Relaxed point defects in Bi12TiO20 (I23)

Each is one defect in a periodic cell, named by the atoms that it adds and removes. Nearby atoms may have rearranged, and its site needn't be the most stable one. Unless it was free, the lattice is the bulk crystal's, which may come from another functional.

One interstitial H atom (Bi24HO40Ti2, charge +1), loosely relaxed in r2SCAN:
67
Lattice="0 0 -10.2165 0 10.2165 0 10.2165 0 0" pbc="T T T"
O 6.483 2.514 -10.126
Bi 1.857 3.422 -10.139
Bi 8.375 6.929 -10.109
O 3.709 7.709 -10.117
O 1.073 9.158 -9.183
O 9.139 1.036 -9.14
O 7.641 5.198 -8.905
O 2.522 5.059 -8.833
Bi 7.022 10.095 -8.466
Bi 5.36 3.329 -8.418
Bi 4.9 6.918 -8.39
Bi 3.416 0.07 -8.337
O 8.213 8.224 -8.283
O 2.117 2.126 -8.073
O 5.056 1.376 -7.678
O 0.083 6.507 -7.71
O 5.203 8.9 -7.73
H 2.687 2.697 -7.51
O 10.103 3.811 -7.547
O 7.154 3.11 -7.107
O 3.099 7.163 -7.106
Bi 10.002 8.453 -6.977
Bi 8.326 5.009 -6.937
Bi 1.779 5.375 -6.885
Bi 0.045 1.872 -6.789
O 7.713 0.106 -6.504
O 2.663 10.111 -6.399
O 3.949 3.959 -6.241
O 6.049 6.116 -6.24
Bi 6.905 1.816 -5.305
O 8.823 7.63 -5.277
Ti 5.02 5.023 -5.18
Bi 3.272 8.338 -5.201
O 1.351 2.514 -5.139
O 8.885 2.482 -5.003
O 1.302 7.651 -5.02
Bi 6.873 8.336 -4.99
Bi 3.308 1.786 -4.835
O 6.104 3.961 -4.151
O 3.957 6.049 -4.088
O 7.61 10.043 -3.791
O 2.502 0.075 -3.708
Bi 1.81 4.907 -3.288
Bi 8.337 5.224 -3.332
Bi 0.1 8.38 -3.284
Bi 10.081 1.747 -3.186
O 7.02 7.03 -3.19
O 3.086 3.099 -3.04
O 10.027 6.43 -2.584
O 4.927 8.819 -2.585
O 5.17 1.299 -2.547
O 0.075 3.717 -2.501
O 8.201 1.932 -1.997
O 1.921 8.209 -1.992
Bi 4.99 3.269 -1.865
Bi 5.227 6.874 -1.869
Bi 6.92 0.101 -1.837
Bi 3.233 10 -1.761
O 7.619 4.946 -1.387
O 2.462 5.203 -1.305
O 1.018 1.086 -1.063
O 9.148 9.159 -1.061
Bi 8.433 3.236 -0.21
O 6.426 7.637 -0.179
O 3.793 2.661 -0.09
Bi 1.738 7.028 -0.114
Ti 10.208 0.002 -0.001

One interstitial H atom (Bi24HO40Ti2, atomic moments summing to 0.6 μB), loosely relaxed in r2SCAN:
67
Lattice="0 0 -10.2165 0 10.2165 0 10.2165 0 0" pbc="T T T"
Ti 10.213 0.001 -10.214
O 6.449 2.56 -10.106
Bi 1.794 3.261 -10.059
Bi 8.406 6.956 -10.06
O 3.753 7.657 -10.104
O 1.059 9.16 -9.152
O 9.149 1.055 -9.15
O 2.539 4.988 -8.866
O 7.662 5.224 -8.869
Bi 3.254 0.157 -8.42
Bi 5.253 3.307 -8.373
Bi 4.946 6.912 -8.371
Bi 6.948 10.059 -8.416
O 1.97 1.974 -8.237
O 8.229 8.238 -8.235
O 4.982 1.356 -7.664
O 10.095 3.764 -7.661
O 0.107 6.448 -7.661
O 5.219 8.864 -7.664
O 7.078 3.131 -7.092
O 3.124 7.085 -7.089
Bi 0.15 1.815 -6.945
Bi 8.366 4.956 -6.914
Bi 1.836 5.26 -6.912
Bi 10.053 8.397 -6.944
O 7.648 0.122 -6.462
O 2.552 10.097 -6.466
O 4.047 4.049 -6.167
O 6.16 6.168 -6.173
Bi 6.905 1.854 -5.273
Bi 3.297 8.368 -5.273
H 0 0.007 -5.175
O 1.347 2.573 -5.225
O 8.857 7.646 -5.22
Ti 5.105 5.109 -5.109
O 8.859 2.571 -4.997
O 1.343 7.648 -5
Bi 3.298 1.851 -4.949
Bi 6.905 8.368 -4.945
O 6.16 4.045 -4.05
O 4.044 6.169 -4.05
O 2.551 0.119 -3.759
O 7.652 10.095 -3.754
Bi 10.051 1.818 -3.271
Bi 1.837 4.956 -3.306
Bi 8.368 5.263 -3.308
Bi 0.15 8.401 -3.272
O 3.124 3.129 -3.129
O 7.08 7.086 -3.129
O 5.217 1.352 -2.555
O 0.109 3.767 -2.559
O 10.095 6.452 -2.56
O 4.987 8.861 -2.558
O 8.228 1.977 -1.982
O 1.976 8.238 -1.986
Bi 6.947 0.158 -1.801
Bi 4.945 3.304 -1.844
Bi 5.259 6.91 -1.847
Bi 3.257 10.059 -1.806
O 7.661 4.993 -1.354
O 2.54 5.225 -1.351
O 1.055 1.056 -1.065
O 9.151 9.161 -1.056
Bi 8.402 3.267 -0.16
Bi 1.798 6.954 -0.161
O 3.748 2.557 -0.114
O 6.453 7.658 -0.116

One interstitial H atom (Bi48HO80Ti4, charge -1), relaxed in r2SCAN:
133
Lattice="-10.2165 -10.2165 0 -10.2165 0 -10.2165 0 -10.2165 -10.2165" pbc="T T T"
O -18.449 -18.472 -18.441
O -12.204 -12.184 -18.437
Bi -10.353 -11.968 -17.089
Bi -10.081 -8.465 -17.093
O -7.635 -10.336 -16.683
O -12.8 -10.096 -16.682
O -16.385 -16.385 -16.384
O -14.266 -14.262 -16.387
O -11.566 -12.787 -15.414
O -8.868 -7.647 -15.416
Ti -15.324 -15.325 -15.328
H -10.215 -10.221 -15.325
O -8.868 -12.786 -15.232
Bi -13.523 -12.064 -15.159
Bi -6.912 -8.37 -15.161
O -11.567 -7.646 -15.233
O -14.281 -16.399 -14.269
O -16.369 -14.253 -14.27
O -12.798 -10.339 -13.964
O -7.633 -10.099 -13.966
Bi -10.079 -11.968 -13.554
Bi -10.356 -8.465 -13.555
Bi -12.036 -15.159 -13.516
Bi -8.395 -5.276 -13.516
O -13.356 -13.354 -13.348
O -7.081 -7.085 -13.345
O -10.102 -16.677 -12.776
O -10.316 -13.978 -12.812
O -15.454 -11.574 -12.766
O -5.207 -11.568 -12.759
O -15.226 -8.869 -12.759
O -4.978 -8.863 -12.767
O -10.117 -6.455 -12.813
O -10.331 -3.755 -12.777
O -12.191 -18.453 -12.192
O -18.458 -12.196 -12.192
O -8.227 -12.183 -12.211
O -12.205 -8.248 -12.209
Bi -15.176 -13.525 -12.066
Bi -5.257 -6.912 -12.067
Bi -17.176 -10.374 -12.02
Bi -6.952 -10.384 -12.01
Bi -3.255 -10.06 -12.019
Bi -13.479 -10.048 -12.009
O -12.751 -15.435 -11.562
O -7.669 -15.207 -11.572
O -12.765 -5.223 -11.571
O -7.683 -4.995 -11.563
O -11.303 -11.258 -11.251
O -9.131 -9.175 -11.254
Bi -12.02 -17.174 -10.363
Bi -8.418 -13.465 -10.411
Bi -12.016 -6.965 -10.407
Bi -8.414 -3.257 -10.365
O -13.977 -12.785 -10.332
O -3.755 -12.778 -10.327
O -16.679 -7.656 -10.326
O -6.457 -7.649 -10.332
Ti -10.215 -10.217 -10.209
Bi -12.019 -13.474 -10.067
O -16.673 -12.784 -10.099
O -6.462 -12.778 -10.105
O -13.972 -7.654 -10.104
O -3.761 -7.647 -10.1
Bi -8.415 -6.96 -10.068
Bi -8.419 -17.184 -10.022
Bi -12.016 -3.25 -10.022
O -1.087 -9.177 -9.18
O -9.127 -1.042 -9.18
O -9.164 -11.288 -9.146
O -11.268 -9.149 -9.146
O -7.669 -15.443 -8.86
O -12.75 -15.215 -8.868
O -7.683 -5.223 -8.868
O -12.764 -4.993 -8.859
Bi -5.28 -13.523 -8.366
Bi -13.472 -10.373 -8.411
Bi -3.262 -10.386 -8.422
Bi -6.96 -10.06 -8.412
Bi -17.169 -10.05 -8.422
Bi -15.154 -6.908 -8.366
Bi -4.959 -6.908 -8.365
Bi -5.258 -3.306 -8.363
O -12.191 -12.196 -8.238
O -8.247 -8.243 -8.243
O -10.103 -13.973 -7.653
O -15.195 -11.571 -7.663
O -5.01 -11.565 -7.671
O -15.424 -8.865 -7.671
O -5.24 -8.859 -7.664
O -10.331 -6.462 -7.653
O -10.315 -16.671 -7.619
O -10.117 -3.763 -7.616
O -7.092 -13.35 -7.08
O -13.34 -7.08 -7.08
O -3.136 -7.083 -7.087
O -7.08 -3.132 -7.085
Bi -10.371 -12.02 -6.955
Bi -10.064 -8.415 -6.956
Bi -8.388 -15.187 -6.911
Bi -1.819 -5.274 -6.915
Bi -12.042 -5.245 -6.911
Bi -8.396 -4.943 -6.916
O -7.665 -10.332 -6.459
O -12.769 -10.098 -6.459
O -6.151 -6.182 -6.161
O -4.065 -4.035 -6.164
Bi -6.913 -12.067 -5.267
Bi -13.521 -8.363 -5.268
Bi -3.308 -8.367 -5.273
Bi -6.911 -1.847 -5.271
O -11.565 -12.763 -5.221
O -8.869 -7.672 -5.222
Ti -5.107 -5.109 -5.104
O -8.869 -12.76 -4.993
O -11.566 -7.67 -4.992
Bi -6.913 -8.366 -4.948
Bi -3.304 -1.852 -4.947
O -4.047 -6.172 -4.046
O -6.169 -4.049 -4.047
O -12.768 -10.336 -3.755
O -7.664 -10.103 -3.756
Bi -10.062 -12.019 -3.258
Bi -10.371 -8.413 -3.258
Bi -8.389 -5.247 -3.304
Bi -1.827 -4.971 -3.303
O -7.092 -7.082 -3.134
O -3.129 -3.14 -3.138
Bi -5.28 -6.912 -1.847
Bi -4.938 -3.309 -1.847
O -9.165 -9.146 -1.071
O -1.05 -1.069 -1.068
Ti -10.215 -10.216 -0.006

One interstitial H atom (Bi24HO40Ti2, charge +1), loosely relaxed in HSE06:
67
Lattice="0 0 -10.2165 0 10.2165 0 10.2165 0 0" pbc="T T T"
O 6.484 2.551 -10.128
Bi 1.858 3.429 -10.131
Bi 8.374 6.931 -10.089
O 3.706 7.672 -10.113
O 9.124 1.011 -9.152
O 1.055 9.144 -9.206
O 7.677 5.199 -8.897
O 2.487 5.061 -8.835
Bi 7.033 10.082 -8.468
Bi 5.356 3.325 -8.419
Bi 4.887 6.918 -8.384
Bi 3.423 0.077 -8.338
O 8.215 8.225 -8.281
O 2.12 2.127 -8.073
O 5.187 8.903 -7.774
O 5.055 1.375 -7.712
O 0.081 6.501 -7.668
H 2.676 2.69 -7.515
O 10.094 3.804 -7.5
O 7.132 3.121 -7.099
O 3.108 7.142 -7.094
Bi 9.994 8.443 -6.977
Bi 8.319 4.995 -6.931
Bi 1.782 5.37 -6.888
Bi 0.058 1.869 -6.78
O 7.669 0.104 -6.505
O 2.704 10.102 -6.404
O 3.966 3.976 -6.229
O 6.044 6.12 -6.23
Bi 6.905 1.824 -5.321
O 8.82 7.667 -5.273
Ti 5.023 5.033 -5.169
Bi 3.274 8.33 -5.214
O 1.359 2.486 -5.143
O 8.891 2.434 -5.019
O 1.307 7.685 -5.019
Bi 6.878 8.34 -4.968
Bi 3.313 1.791 -4.842
O 6.109 3.972 -4.153
O 3.964 6.05 -4.08
O 7.587 10.041 -3.779
O 2.543 0.079 -3.716
Bi 1.817 4.891 -3.291
Bi 8.339 5.245 -3.324
Bi 0.116 8.38 -3.281
Bi 10.073 1.747 -3.174
O 7.023 7.034 -3.181
O 3.104 3.11 -3.065
O 10.026 6.439 -2.607
O 5.178 1.309 -2.521
O 0.082 3.714 -2.541
O 4.929 8.823 -2.547
O 8.209 1.933 -1.993
O 1.923 8.218 -1.988
Bi 4.981 3.277 -1.876
Bi 5.241 6.884 -1.864
Bi 6.923 0.122 -1.835
Bi 3.23 9.997 -1.772
O 7.657 4.943 -1.385
O 2.416 5.19 -1.303
O 0.993 1.069 -1.074
O 9.137 9.15 -1.07
Bi 8.429 3.234 -0.213
O 6.433 7.607 -0.175
O 3.792 2.706 -0.102
Bi 1.737 7.042 -0.125
Ti 10.189 10.204 -0.013

One interstitial H atom (Bi24HO40Ti2, atomic moments summing to 0.6 μB), relaxed in HSE06:
67
Lattice="0 0 -10.2165 0 10.2165 0 10.2165 0 0" pbc="T T T"
Ti 10.211 0.002 -10.213
O 6.453 2.592 -10.106
O 3.748 7.626 -10.103
Bi 1.796 3.258 -10.047
Bi 8.405 6.96 -10.048
O 9.155 1.051 -9.153
O 1.051 9.165 -9.157
O 2.51 4.986 -8.862
O 7.693 5.226 -8.866
Bi 3.251 0.17 -8.413
Bi 5.266 3.301 -8.37
Bi 4.934 6.916 -8.369
Bi 6.952 10.046 -8.409
O 1.965 1.972 -8.24
O 8.235 8.241 -8.238
O 4.979 1.358 -7.696
O 5.221 8.86 -7.696
O 10.093 3.758 -7.629
O 0.109 6.455 -7.627
O 7.076 3.134 -7.089
O 3.126 7.082 -7.088
Bi 0.164 1.812 -6.944
Bi 8.36 4.942 -6.918
Bi 1.843 5.273 -6.915
Bi 10.039 8.401 -6.942
O 7.619 0.124 -6.464
O 2.582 10.095 -6.469
O 4.052 4.055 -6.163
O 6.154 6.162 -6.168
Bi 6.907 1.857 -5.284
Bi 3.294 8.365 -5.284
H 0 0.003 -5.159
O 1.355 2.543 -5.229
O 8.849 7.676 -5.223
Ti 5.103 5.11 -5.109
O 8.852 2.541 -4.994
O 1.349 7.678 -4.998
Bi 3.296 1.853 -4.938
Bi 6.905 8.365 -4.935
O 6.155 4.052 -4.056
O 4.048 6.163 -4.054
O 2.583 0.121 -3.756
O 7.622 10.092 -3.751
Bi 10.037 1.813 -3.272
Bi 1.844 4.94 -3.303
Bi 8.362 5.277 -3.306
Bi 0.164 8.406 -3.275
O 3.126 3.132 -3.132
O 7.076 7.082 -3.133
O 0.111 3.759 -2.592
O 10.092 6.46 -2.594
O 5.219 1.355 -2.522
O 4.984 8.858 -2.526
O 8.234 1.975 -1.98
O 1.969 8.241 -1.983
Bi 5.271 6.914 -1.85
Bi 6.95 0.17 -1.808
Bi 4.932 3.299 -1.847
Bi 3.254 10.046 -1.811
O 7.692 4.991 -1.359
O 2.511 5.228 -1.356
O 1.047 1.052 -1.059
O 9.158 9.166 -1.052
Bi 8.4 3.263 -0.173
Bi 1.801 6.959 -0.174
O 3.744 2.589 -0.115
O 6.458 7.627 -0.119

One interstitial H atom (Bi24HO40Ti2, charge -1), loosely relaxed in HSE06:
67
Lattice="0 0 -10.2165 0 10.2165 0 10.2165 0 0" pbc="T T T"
Ti 10.213 0.004 -10.215
O 6.456 2.601 -10.108
O 3.744 7.618 -10.104
Bi 1.786 3.239 -10.023
Bi 8.414 6.979 -10.02
O 9.137 1.044 -9.17
O 1.076 9.175 -9.177
O 2.489 4.983 -8.859
O 7.71 5.231 -8.861
Bi 3.246 0.18 -8.425
Bi 5.277 3.307 -8.365
Bi 4.922 6.909 -8.365
Bi 6.954 10.031 -8.417
O 1.971 1.962 -8.232
O 8.228 8.249 -8.228
O 4.976 1.368 -7.693
O 5.222 8.85 -7.695
O 10.113 3.758 -7.585
O 0.088 6.459 -7.577
O 7.08 3.136 -7.091
O 3.123 7.078 -7.087
Bi 0.138 1.759 -6.877
Bi 8.408 4.953 -6.923
Bi 1.79 5.265 -6.921
Bi 10.064 8.46 -6.862
O 7.607 0.125 -6.475
O 2.59 10.089 -6.481
O 4.068 4.037 -6.162
O 6.139 6.179 -6.166
Bi 6.907 1.86 -5.298
Bi 3.295 8.361 -5.296
O 1.348 2.546 -5.206
O 8.852 7.668 -5.199
Ti 5.103 5.109 -5.112
H 10.21 10.208 -5.106
O 8.854 2.547 -5.018
O 1.347 7.67 -5.021
Bi 3.292 1.853 -4.929
Bi 6.908 8.366 -4.921
O 6.138 4.032 -4.063
O 4.067 6.183 -4.063
O 2.594 0.125 -3.744
O 7.613 10.089 -3.738
Bi 10.061 1.758 -3.348
Bi 1.794 4.951 -3.301
Bi 8.412 5.268 -3.301
Bi 0.142 8.46 -3.347
O 3.122 3.134 -3.134
O 7.082 7.081 -3.132
O 0.091 3.759 -2.643
O 10.116 6.459 -2.64
O 5.222 1.366 -2.524
O 4.984 8.851 -2.526
O 8.229 1.966 -1.989
O 1.979 8.249 -1.997
Bi 4.919 3.307 -1.853
Bi 5.284 6.909 -1.854
Bi 6.954 0.186 -1.797
Bi 3.253 10.034 -1.802
O 7.707 4.986 -1.366
O 2.494 5.232 -1.364
O 1.068 1.046 -1.045
O 9.143 9.173 -1.037
Bi 8.408 3.247 -0.198
Bi 1.792 6.975 -0.202
O 3.74 2.598 -0.116
O 6.462 7.622 -0.119
